Relaxed structures: P4/mmm NbIr(101) on Fm-3m ZrN(100)

5 cells of NbIr(101) on 6 of ZrN(100), with [10-1] along [001]; the film is strained by −3.7% and −4.5% in the plane and +3.5% along its normal. The learned potential PET-MAD placed the film on the substrate, for up to three pairs of terminations. DFT then relaxed up to 6 Å on each side of the interface, with the rest of the substrate held and the rest of the film rigid, and the same atoms of each slab alone.

The interface (30 Ir, 36 N, 30 Nb and 36 Zr atoms), relaxed in r2SCAN+rVV10:
132
Lattice="3.2387 3.2387 0 -9.716 9.716 0 0 0 40.32" pbc="T T F"
N -3.234 3.24 6.988
N 0.004 3.24 6.988
N -6.473 6.478 6.988
N -3.234 6.478 6.988
N -9.712 9.717 6.988
N -6.473 9.717 6.988
Zr -1.618 1.62 7.192
Zr 1.621 1.62 7.192
Zr -4.856 4.858 7.192
Zr -1.618 4.858 7.192
Zr -8.095 8.097 7.192
Zr -4.856 8.097 7.192
N -1.617 1.619 9.343
N -4.856 4.857 9.343
N -1.617 4.857 9.343
N -8.095 8.096 9.343
N -4.856 8.096 9.343
N -8.095 11.335 9.343
Zr 0 3.237 9.376
Zr 3.238 3.238 9.376
Zr -3.239 6.476 9.376
Zr 0 6.476 9.376
Zr -6.478 9.715 9.376
Zr -3.239 9.715 9.376
N 0 0 11.653
Zr -1.619 1.619 11.653
Zr 1.619 1.619 11.653
N -3.239 3.239 11.653
N 0 3.239 11.653
Zr -4.858 4.858 11.653
Zr -1.619 4.858 11.653
N -6.477 6.477 11.653
N -3.239 6.477 11.653
Zr -8.097 8.097 11.653
Zr -4.858 8.097 11.653
N -6.477 9.716 11.653
Zr 0 0 13.943
N -1.619 1.619 13.943
N 1.619 1.619 13.943
Zr -3.239 3.239 13.943
Zr 0 3.239 13.943
N -4.858 4.858 13.943
N -1.619 4.858 13.943
Zr -6.477 6.477 13.943
Zr -3.239 6.477 13.943
N -8.097 8.097 13.943
N -4.858 8.097 13.943
Zr -6.477 9.716 13.943
Zr -4.859 8.096 16.232
Zr -1.64 8.114 16.215
N -3.241 9.714 16.249
Zr -4.841 11.315 16.215
Zr 1.616 1.628 16.292
N -3.245 3.247 16.318
N 0.001 3.24 16.35
Zr -1.611 4.854 16.293
Zr 1.619 4.858 16.25
N -3.24 6.475 16.286
N -9.707 9.709 16.317
N -6.479 9.715 16.286
N 1.618 4.857 18.372
N -1.674 8.142 18.357
N -4.813 11.28 18.357
N -4.862 8.093 18.497
N -1.643 4.897 18.608
Zr -3.296 6.52 18.55
Zr -6.434 9.659 18.55
N -8.058 11.312 18.607
Zr 0.003 3.242 18.749
Zr -3.258 3.281 18.667
Zr -9.674 9.696 18.667
Zr -6.477 6.477 18.886
Nb -1.808 5.124 20.803
Nb -7.83 11.147 20.802
Ir -4.487 4.559 21.118
Ir -8.394 8.468 21.116
Ir -0.665 0.693 21.288
Ir -2.545 2.573 21.289
Ir -6.463 6.492 21.49
Nb -3.824 7.105 21.58
Nb -5.848 9.131 21.581
Nb 0.011 3.248 21.777
Nb -3.127 4.019 23.381
Nb -8.935 9.826 23.38
Ir 1.45 2.659 23.842
Ir -0.578 4.688 23.842
Nb -5.081 5.917 23.791
Ir -2.453 6.568 23.778
Nb -7.037 7.873 23.791
Ir -4.432 8.522 23.844
Ir -6.386 10.501 23.778
Nb -1.205 2.033 23.86
Ir 0.309 1.605 26.134
Ir -1.634 3.548 26.134
Nb 0.958 4.195 26.135
Ir -3.577 5.491 26.134
Nb -0.985 6.138 26.135
Ir -5.521 7.434 26.134
Nb -2.928 8.082 26.135
Ir -7.464 9.377 26.134
Nb -4.871 10.025 26.135
Nb -6.815 11.968 26.135
Nb -0.187 3.05 28.508
Ir 2.402 3.698 28.508
Nb -2.13 4.993 28.508
Ir 0.459 5.641 28.508
Nb -4.073 6.936 28.508
Ir -1.484 7.584 28.508
Nb -6.017 8.88 28.508
Ir -3.427 9.528 28.508
Nb -7.96 10.823 28.508
Ir -5.37 11.471 28.508
Nb -1.337 1.896 30.803
Nb -3.28 3.84 30.803
Nb -5.224 5.783 30.803
Nb -7.167 7.726 30.803
Nb -9.11 9.669 30.803
Ir 1.265 2.557 31.053
Ir -0.678 4.5 31.053
Ir -2.621 6.444 31.053
Ir -4.565 8.387 31.053
Ir -6.508 10.33 31.053
Ir -0.359 0.937 33.106
Ir -2.302 2.88 33.106
Ir -4.245 4.823 33.106
Ir -6.188 6.766 33.106
Ir -8.131 8.71 33.106
Nb 0.291 3.53 33.356
Nb -1.652 5.473 33.356
Nb -3.596 7.416 33.356
Nb -5.539 9.359 33.356
Nb -7.482 11.303 33.356

The strained slab of P4/mmm NbIr(101) alone (30 Ir and 30 Nb atoms), relaxed in r2SCAN+rVV10:
60
Lattice="3.2387 3.2387 0 -9.716 9.716 0 0 0 25.6" pbc="T T F"
Nb 0.393 3.633 6.686
Nb -1.551 5.576 6.686
Nb -3.494 7.519 6.686
Nb -5.437 9.463 6.686
Nb -7.38 11.406 6.686
Ir -0.253 1.044 7.024
Ir -2.196 2.987 7.024
Ir -4.139 4.931 7.024
Ir -6.082 6.874 7.024
Ir -8.025 8.817 7.024
Ir 1.363 2.659 9.017
Ir -0.58 4.602 9.017
Ir -2.523 6.545 9.017
Ir -4.467 8.489 9.017
Ir -6.41 10.432 9.017
Nb -1.225 2.014 9.344
Nb -3.169 3.958 9.344
Nb -5.112 5.901 9.344
Nb -7.055 7.844 9.344
Nb -8.998 9.787 9.344
Ir 0.213 1.509 11.611
Ir -1.73 3.452 11.611
Nb 0.862 4.099 11.612
Ir -3.674 5.395 11.611
Nb -1.081 6.043 11.612
Ir -5.617 7.338 11.611
Nb -3.024 7.986 11.612
Ir -7.56 9.282 11.611
Nb -4.968 9.929 11.612
Nb -6.911 11.872 11.612
Nb -0.283 2.954 13.986
Ir 2.306 3.602 13.985
Nb -2.226 4.897 13.986
Ir 0.363 5.545 13.985
Nb -4.17 6.841 13.986
Ir -1.58 7.489 13.985
Nb -6.113 8.784 13.986
Ir -3.523 9.432 13.985
Nb -8.056 10.727 13.986
Ir -5.467 11.375 13.985
Nb -1.433 1.801 16.28
Nb -3.377 3.744 16.28
Nb -5.32 5.687 16.28
Nb -7.263 7.63 16.28
Nb -9.206 9.573 16.28
Ir 1.169 2.462 16.53
Ir -0.774 4.405 16.53
Ir -2.717 6.348 16.53
Ir -4.661 8.291 16.53
Ir -6.604 10.234 16.53
Ir -0.455 0.841 18.584
Ir -2.398 2.784 18.584
Ir -4.341 4.728 18.584
Ir -6.284 6.671 18.584
Ir -8.227 8.614 18.584
Nb 0.195 3.434 18.834
Nb -1.749 5.377 18.834
Nb -3.692 7.32 18.834
Nb -5.635 9.264 18.834
Nb -7.578 11.207 18.834
